Relaxed structures from a DFT study of Si on Ga's site at the As core of the 30° Shockley partial in GaAs (F-43m)

They can include metastable forms and reference structures, such as a clean host or a free molecule. Learned potentials proposed many of the starting structures, and made any amorphous part.

The defect in the dipole's cell (As288Ga287Si, charge +1), relaxed in r2SCAN:
576
Lattice="21.4436 -19.6645 0.9696 20.3312 19.6645 -0.8532 0 0 16.0337" pbc="T T T"
As 12.496 9.405 -0.359
Ga 28.728 10.225 -0.288
As 17.186 6.114 -0.179
As 24.155 6.124 -0.152
Ga 26.463 6.937 -0.206
As 19.487 9.387 -0.163
As 26.431 9.39 -0.21
Ga 14.831 10.215 -0.232
Ga 21.806 10.203 -0.158
As 14.858 12.674 -0.205
Ga 24.117 13.476 -0.152
As 21.919 2.855 -0.07
Ga 17.292 3.664 -0.108
Ga 24.227 3.673 -0.097
Ga 19.515 6.933 -0.149
As 21.807 12.659 -0.123
Ga 17.19 13.487 -0.132
As 24.141 15.932 -0.077
Ga 22.041 0.405 0.045
As 17.255 15.942 -0.047
Ga 19.585 16.778 -0.021
As 12.996 -0.437 0.136
Si 15.183 0.408 0.054
Ga 26.863 -2.857 0.237
Ga 13.008 -2.94 0.288
As 29.294 -6.934 0.401
As 31.644 -3.587 0.395
Ga 10.737 -6.304 0.467
Ga 31.624 -6.068 0.495
As 10.766 -3.887 0.472
As 8.398 -7.003 0.593
Ga 6.104 -2.902 0.717
Ga 34.001 -2.809 0.861
As 6.16 -0.426 0.852
Ga 3.916 0.445 0.963
As 41.228 -0.424 1.098
Ga 38.937 0.411 1.159
As 4.222 2.888 1.202
As 34.164 -0.367 1.278
Ga 6.578 3.694 1.266
As 6.634 6.149 1.368
Ga 34.491 3.744 1.505
As 34.527 6.186 1.535
Ga 8.976 6.937 1.558
Ga 11.328 10.254 1.618
As 11.42 2.818 1.682
As 32.192 2.992 1.674
As 13.697 6.115 1.714
Ga 29.911 6.993 1.67
As 29.892 9.433 1.692
As 9.604 -0.622 1.757
Ga 13.733 3.66 1.826
Ga 27.684 3.677 1.85
As 27.624 6.133 1.79
Ga 16.021 6.945 1.811
As 16.003 9.399 1.785
As 22.965 9.391 1.842
Ga 18.329 10.213 1.839
Ga 25.275 10.202 1.803
As 25.266 12.654 1.833
As 18.447 2.868 1.924
As 25.385 2.856 1.911
Ga 20.765 3.68 1.925
As 20.684 6.128 1.864
Ga 22.999 6.94 1.853
As 18.342 12.668 1.874
Ga 20.662 13.487 1.892
As 30.042 -0.41 1.954
Ga 18.587 0.429 2.045
Ga 25.523 0.404 2.01
As 20.713 15.943 1.975
Ga 23.029 16.776 1.956
As 16.248 -0.385 2.062
As 23.219 -0.419 2.05
Ga 11.769 0.419 2.096
As 18.732 -16.79 2.208
Ga 21.042 -15.957 2.175
As 21.045 -3.685 2.193
Ga 16.398 -2.882 2.193
Ga 23.36 -2.87 2.193
As 21.105 -13.501 2.25
Ga 16.498 -12.673 2.311
Ga 23.424 -12.682 2.26
As 16.502 -10.221 2.334
As 23.448 -10.225 2.289
Ga 18.81 -9.408 2.291
Ga 25.772 -9.411 2.332
As 18.789 -6.953 2.276
As 25.766 -6.955 2.307
Ga 21.102 -6.14 2.258
As 14.113 -3.71 2.315
As 28.052 -3.678 2.285
Ga 30.374 -2.822 2.321
Ga 14.155 -6.172 2.353
Ga 28.092 -6.133 2.378
Ga 9.562 -3.011 2.407
Ga 32.171 0.652 2.375
As 30.448 -10.254 2.484
Ga 11.877 -9.446 2.465
As 11.861 -7 2.494
As 32.795 -6.935 2.535
Ga 7.237 -6.201 2.613
As 7.256 -3.754 2.667
Ga 7.501 0.421 2.744
Ga 35.137 -6.15 2.757
As 35.193 -3.694 2.842
Ga 37.549 -2.891 2.936
As 2.842 -0.423 2.97
Ga 0.554 0.422 3.033
As 37.793 -0.437 3.145
Ga 35.509 0.364 3.243
As 7.796 2.833 3.258
As 35.618 2.854 3.459
Ga 10.162 3.597 3.613
As 10.163 6.077 3.594
Ga 33.38 6.985 3.559
As 12.498 9.399 3.646
Ga 31.086 3.844 3.689
As 31.052 6.259 3.678
Ga 12.494 6.924 3.697
Ga 28.738 10.22 3.717
As 28.843 2.859 3.842
As 17.194 6.132 3.831
Ga 26.468 6.947 3.799
As 19.493 9.397 3.845
As 26.433 9.398 3.796
Ga 14.828 10.22 3.777
As 14.849 12.681 3.805
As 14.93 2.869 3.862
As 21.921 2.856 3.938
Ga 17.261 3.684 3.907
Ga 24.226 3.672 3.91
As 24.161 6.125 3.855
Ga 19.519 6.944 3.862
Ga 21.812 10.212 3.851
As 21.82 12.668 3.884
Ga 17.181 13.488 3.881
Ga 24.133 13.488 3.855
As 24.185 15.947 3.927
Ga 22.051 0.406 4.037
Ga 28.914 0.379 3.98
As 17.237 15.943 3.973
Ga 19.565 16.776 3.993
As 19.745 -0.414 4.054
As 26.626 -0.422 4.058
Ga 15.028 0.433 4.09
As 22.186 -16.781 4.172
Ga 17.579 -15.966 4.23
Ga 24.512 -15.949 4.183
As 17.57 -3.671 4.208
As 24.53 -3.69 4.221
Ga 19.877 -2.866 4.182
As 12.724 -0.436 4.206
As 17.639 -13.506 4.298
As 24.582 -13.495 4.268
Ga 19.948 -12.683 4.264
Ga 26.912 -12.68 4.332
As 19.964 -10.225 4.293
Ga 22.28 -9.409 4.29
As 15.327 -6.964 4.342
As 22.264 -6.954 4.272
Ga 17.625 -6.134 4.274
Ga 24.585 -6.143 4.296
Ga 12.934 -2.888 4.308
Ga 26.849 -2.865 4.254
As 13.05 -10.242 4.436
As 26.949 -10.22 4.351
Ga 15.349 -9.416 4.35
As 29.298 -6.931 4.409
As 31.661 -3.584 4.399
Ga 29.282 -9.403 4.46
Ga 10.67 -6.147 4.487
Ga 31.63 -6.066 4.5
As 10.635 -3.664 4.5
As 8.384 -6.995 4.602
Ga 6.172 -2.9 4.719
As 6.423 -0.436 4.813
Ga 34.042 -2.846 4.853
Ga 4.093 0.419 4.934
Ga 32.256 0.647 4.861
As 41.158 -0.424 5.125
Ga 38.869 0.414 5.201
As 4.249 2.875 5.201
As 34.381 -0.433 5.274
Ga 6.593 3.683 5.26
As 6.645 6.143 5.364
Ga 34.512 3.749 5.484
As 34.535 6.191 5.543
As 32.23 2.973 5.637
Ga 8.983 6.937 5.558
Ga 11.329 10.255 5.623
As 11.381 2.792 5.715
As 13.678 6.12 5.738
Ga 29.905 7.001 5.709
As 29.89 9.439 5.713
Ga 13.714 3.662 5.829
Ga 27.673 3.681 5.828
As 27.618 6.137 5.798
Ga 16.011 6.942 5.819
As 16 9.398 5.792
Ga 18.328 10.211 5.846
Ga 25.272 10.196 5.813
As 25.258 12.646 5.848
As 30.242 -0.353 5.949
As 18.441 2.863 5.923
As 25.376 2.855 5.921
Ga 20.755 3.677 5.931
As 20.685 6.127 5.871
Ga 22.999 6.937 5.859
As 22.963 9.388 5.851
As 18.345 12.666 5.879
Ga 20.666 13.488 5.896
Ga 23.035 16.782 5.949
As 16.299 -0.416 6.047
Ga 18.59 0.416 6.041
Ga 25.477 0.402 6.046
As 20.72 15.944 5.973
As 23.181 -0.42 6.072
As 18.717 -16.787 6.22
Ga 21.032 -15.954 6.187
As 21.034 -3.682 6.204
Ga 16.404 -2.869 6.208
Ga 23.347 -2.87 6.203
As 21.1 -13.497 6.261
Ga 16.504 -12.669 6.317
Ga 23.419 -12.673 6.27
As 16.503 -10.217 6.347
As 23.448 -10.217 6.298
Ga 18.808 -9.399 6.3
Ga 25.774 -9.403 6.343
As 18.782 -6.943 6.285
As 25.773 -6.945 6.315
Ga 14.158 -6.166 6.346
Ga 21.095 -6.136 6.269
As 14.117 -3.71 6.286
As 28.074 -3.658 6.29
Ga 30.402 -2.786 6.319
Ga 11.613 0.394 6.28
Ga 11.876 -9.449 6.44
As 11.864 -7.006 6.435
Ga 28.103 -6.119 6.385
As 30.45 -10.255 6.489
As 32.792 -6.935 6.545
Ga 7.228 -6.215 6.632
Ga 9.519 -3.009 6.625
As 7.224 -3.774 6.713
Ga 35.132 -6.148 6.777
As 35.178 -3.69 6.878
As 2.875 -0.415 6.911
Ga 7.347 0.44 6.945
Ga 37.529 -2.879 6.957
Ga 0.583 0.422 6.989
As 37.71 -0.419 7.201
As 9.51 -0.615 7.255
Ga 35.414 0.442 7.333
As 7.754 2.858 7.287
As 35.602 2.9 7.48
Ga 10.138 3.614 7.627
As 10.152 6.09 7.605
Ga 33.373 6.989 7.566
Ga 31.087 3.724 7.674
As 31.07 6.177 7.676
Ga 12.485 6.943 7.71
As 12.495 9.411 7.657
Ga 28.724 10.22 7.729
As 28.814 2.882 7.839
As 17.198 6.138 7.836
Ga 26.46 6.934 7.811
As 26.427 9.386 7.807
Ga 14.831 10.219 7.785
As 14.858 12.677 7.812
Ga 28.996 0.438 7.912
As 14.949 2.858 7.855
As 21.914 2.853 7.947
Ga 17.262 3.691 7.903
Ga 24.221 3.671 7.92
As 24.153 6.122 7.865
Ga 19.521 6.947 7.868
As 19.491 9.397 7.854
Ga 21.809 10.209 7.859
As 21.808 12.663 7.894
Ga 17.19 13.489 7.885
Ga 24.117 13.478 7.865
As 24.138 15.932 7.94
As 26.691 -0.409 8.034
As 17.255 15.944 7.97
Ga 19.586 16.779 7.997
As 19.716 -0.412 8.082
Ga 15.206 0.421 8.068
Ga 22.022 0.402 8.063
As 22.193 -16.782 8.171
Ga 17.58 -15.96 8.246
Ga 24.519 -15.952 8.18
As 17.556 -3.679 8.227
As 24.536 -3.681 8.226
Ga 19.862 -2.863 8.195
As 12.966 -0.456 8.156
As 17.639 -13.501 8.309
As 24.586 -13.497 8.267
Ga 19.947 -12.677 8.274
Ga 26.918 -12.69 8.332
As 19.965 -10.218 8.301
Ga 22.281 -9.405 8.299
As 22.267 -6.949 8.279
Ga 17.615 -6.136 8.29
Ga 24.589 -6.136 8.302
Ga 12.981 -2.919 8.303
Ga 26.858 -2.857 8.254
As 13.028 -10.224 8.445
As 26.95 -10.227 8.356
Ga 15.336 -9.415 8.359
As 15.311 -6.96 8.351
As 29.294 -6.934 8.418
As 31.645 -3.588 8.411
Ga 29.282 -9.406 8.466
Ga 10.728 -6.31 8.484
Ga 31.625 -6.07 8.512
As 10.755 -3.899 8.49
As 8.391 -7.01 8.61
Ga 6.099 -2.9 8.734
Ga 34.002 -2.809 8.877
As 6.14 -0.425 8.873
Ga 3.901 0.445 8.981
As 41.229 -0.423 9.115
Ga 38.938 0.411 9.176
As 4.218 2.888 9.219
As 34.165 -0.368 9.295
Ga 6.574 3.693 9.281
As 6.634 6.149 9.384
Ga 34.491 3.744 9.521
As 34.527 6.187 9.551
Ga 8.976 6.938 9.571
Ga 11.329 10.254 9.637
As 11.423 2.815 9.694
As 32.192 2.992 9.691
As 13.69 6.137 9.739
Ga 29.91 6.992 9.687
As 29.891 9.432 9.709
As 9.579 -0.622 9.777
Ga 13.734 3.686 9.807
As 27.623 6.132 9.807
Ga 16.019 6.952 9.823
As 16.003 9.405 9.803
Ga 25.273 10.201 9.82
As 18.434 2.862 9.928
As 25.382 2.855 9.927
Ga 20.749 3.676 9.938
Ga 27.682 3.676 9.866
As 20.682 6.126 9.88
Ga 22.997 6.938 9.87
As 22.963 9.39 9.859
Ga 18.33 10.216 9.856
As 18.343 12.671 9.892
As 25.264 12.652 9.85
Ga 20.663 13.489 9.91
As 30.042 -0.411 9.97
Ga 25.513 0.403 10.028
As 20.713 15.944 9.993
Ga 23.028 16.776 9.974
As 16.273 -0.412 10.142
As 23.207 -0.418 10.069
Ga 11.755 0.404 10.081
Ga 18.572 0.416 10.087
As 18.732 -16.79 10.224
Ga 21.041 -15.956 10.191
As 21.037 -3.681 10.208
Ga 16.402 -2.866 10.233
Ga 23.352 -2.868 10.21
As 21.105 -13.5 10.266
Ga 16.498 -12.672 10.327
Ga 23.424 -12.681 10.276
As 23.447 -10.224 10.305
Ga 18.807 -9.399 10.309
Ga 25.772 -9.411 10.348
As 25.765 -6.954 10.322
As 18.783 -6.942 10.294
Ga 21.097 -6.135 10.275
As 14.114 -3.707 10.32
As 28.051 -3.678 10.3
Ga 30.374 -2.823 10.337
As 16.501 -10.22 10.35
Ga 14.152 -6.163 10.366
Ga 28.092 -6.133 10.394
Ga 9.552 -3.012 10.419
Ga 32.171 0.651 10.391
As 30.448 -10.253 10.501
Ga 11.876 -9.447 10.481
As 11.86 -7.002 10.509
As 32.795 -6.936 10.554
Ga 7.234 -6.203 10.629
As 7.25 -3.757 10.683
Ga 35.137 -6.15 10.775
Ga 7.492 0.417 10.759
As 35.193 -3.694 10.86
Ga 37.549 -2.891 10.954
As 2.838 -0.423 10.992
Ga 0.552 0.422 11.053
As 37.794 -0.437 11.163
Ga 35.51 0.364 11.26
As 7.79 2.831 11.273
As 35.618 2.853 11.476
Ga 10.154 3.6 11.608
As 10.16 6.079 11.61
Ga 33.38 6.985 11.576
Ga 31.086 3.844 11.705
As 31.052 6.259 11.695
Ga 12.492 6.926 11.72
As 12.497 9.4 11.671
Ga 28.738 10.219 11.733
As 17.193 6.13 11.844
Ga 26.468 6.946 11.816
As 26.433 9.397 11.813
Ga 14.828 10.22 11.796
As 14.849 12.681 11.824
As 14.929 2.864 11.856
As 28.843 2.859 11.858
Ga 17.258 3.682 11.908
Ga 24.224 3.671 11.926
As 24.161 6.124 11.872
Ga 19.517 6.943 11.876
As 19.493 9.396 11.862
Ga 21.811 10.212 11.868
As 21.82 12.668 11.901
Ga 17.181 13.488 11.899
Ga 24.133 13.487 11.872
As 24.185 15.947 11.945
Ga 28.914 0.378 11.995
As 21.918 2.855 11.951
As 17.237 15.943 11.991
Ga 19.565 16.775 12.011
As 19.744 -0.415 12.092
As 26.626 -0.422 12.073
Ga 15.027 0.429 12.099
Ga 22.05 0.406 12.067
As 22.184 -16.781 12.189
Ga 17.579 -15.966 12.247
Ga 24.511 -15.949 12.2
As 17.569 -3.67 12.242
As 24.53 -3.691 12.236
Ga 19.878 -2.867 12.206
As 12.723 -0.441 12.204
As 17.639 -13.506 12.314
As 24.582 -13.495 12.284
Ga 19.948 -12.683 12.279
Ga 26.912 -12.68 12.347
As 19.964 -10.225 12.307
Ga 22.28 -9.41 12.306
As 22.264 -6.954 12.287
Ga 17.624 -6.134 12.303
Ga 24.585 -6.144 12.311
Ga 12.934 -2.892 12.307
Ga 26.849 -2.866 12.27
As 26.948 -10.219 12.367
Ga 15.349 -9.417 12.366
As 15.326 -6.965 12.355
As 29.298 -6.931 12.425
As 31.661 -3.584 12.416
As 13.05 -10.243 12.453
Ga 29.282 -9.403 12.476
Ga 10.67 -6.149 12.499
Ga 31.63 -6.066 12.518
As 10.635 -3.667 12.51
As 8.384 -6.995 12.618
Ga 6.172 -2.901 12.736
As 6.425 -0.437 12.833
Ga 34.042 -2.847 12.87
Ga 32.257 0.646 12.876
Ga 4.095 0.418 12.955
As 41.158 -0.424 13.146
Ga 38.868 0.414 13.219
As 4.249 2.875 13.217
As 34.381 -0.434 13.291
Ga 6.592 3.684 13.274
As 6.644 6.143 13.381
Ga 34.512 3.749 13.5
As 34.535 6.19 13.559
Ga 8.98 6.937 13.574
Ga 11.327 10.256 13.643
As 11.371 2.797 13.724
As 32.23 2.972 13.654
Ga 29.905 7.001 13.725
As 29.89 9.439 13.729
Ga 13.705 3.636 13.812
Ga 27.675 3.681 13.844
As 13.683 6.1 13.764
As 27.619 6.137 13.815
Ga 16.012 6.934 13.833
As 15.999 9.391 13.81
Ga 25.273 10.197 13.83
As 18.446 2.864 13.93
As 25.378 2.855 13.936
Ga 20.763 3.677 13.945
As 20.684 6.126 13.886
Ga 23 6.937 13.876
As 22.963 9.388 13.867
Ga 18.327 10.207 13.863
As 25.261 12.648 13.865
As 18.345 12.662 13.896
Ga 20.665 13.486 13.913
As 30.243 -0.353 13.964
As 20.721 15.942 13.99
Ga 23.036 16.781 13.966
As 16.267 -0.401 14.13
As 23.193 -0.423 14.09
Ga 18.601 0.425 14.083
Ga 25.485 0.403 14.063
As 18.717 -16.787 14.237
Ga 21.032 -15.955 14.204
As 21.042 -3.688 14.22
Ga 16.4 -2.891 14.249
Ga 23.355 -2.873 14.221
As 21.1 -13.498 14.277
Ga 16.504 -12.67 14.334
Ga 23.419 -12.674 14.287
As 23.448 -10.219 14.314
Ga 18.811 -9.407 14.317
As 18.787 -6.952 14.303
As 25.775 -6.946 14.331
Ga 21.1 -6.142 14.286
As 14.113 -3.718 14.293
As 28.075 -3.658 14.305
Ga 30.403 -2.785 14.335
Ga 11.625 0.405 14.261
As 16.503 -10.219 14.363
Ga 25.774 -9.404 14.359
As 11.863 -7.007 14.45
Ga 14.159 -6.177 14.361
Ga 28.104 -6.119 14.401
As 30.449 -10.255 14.507
Ga 11.877 -9.451 14.456
As 32.791 -6.934 14.564
Ga 7.231 -6.214 14.648
Ga 9.529 -3.011 14.633
As 7.231 -3.771 14.73
Ga 35.131 -6.148 14.794
As 35.177 -3.69 14.895
As 2.879 -0.416 14.931
Ga 37.528 -2.879 14.975
Ga 0.586 0.422 15.009
Ga 7.369 0.441 14.957
As 37.709 -0.42 15.218
As 9.544 -0.615 15.27
As 7.757 2.86 15.302
Ga 35.413 0.441 15.35
As 35.602 2.899 15.497
Ga 10.136 3.618 15.643
As 10.152 6.091 15.623
Ga 33.373 6.989 15.583
Ga 31.088 3.724 15.691
As 31.071 6.178 15.693
Ga 12.486 6.934 15.728
Ga 29.001 0.439 15.929
As 14.96 2.792 15.886
As 28.815 2.883 15.856
As 19.736 -0.419 16.098
As 26.699 -0.41 16.05
As 22.194 -16.782 16.188
Ga 24.521 -15.952 16.198
As 17.571 -3.694 16.245
As 24.542 -3.683 16.243
Ga 19.878 -2.873 16.212
Ga 17.58 -15.961 16.263
As 17.639 -13.502 16.326
As 24.586 -13.497 16.284
Ga 19.948 -12.682 16.291
Ga 26.918 -12.69 16.35
As 19.967 -10.224 16.317
Ga 22.283 -9.408 16.316
As 22.272 -6.953 16.296
Ga 17.62 -6.155 16.308
Ga 24.593 -6.138 16.319
As 26.949 -10.227 16.374
Ga 15.337 -9.419 16.376
As 15.311 -6.964 16.368
As 13.028 -10.224 16.462
Ga 29.281 -9.407 16.484
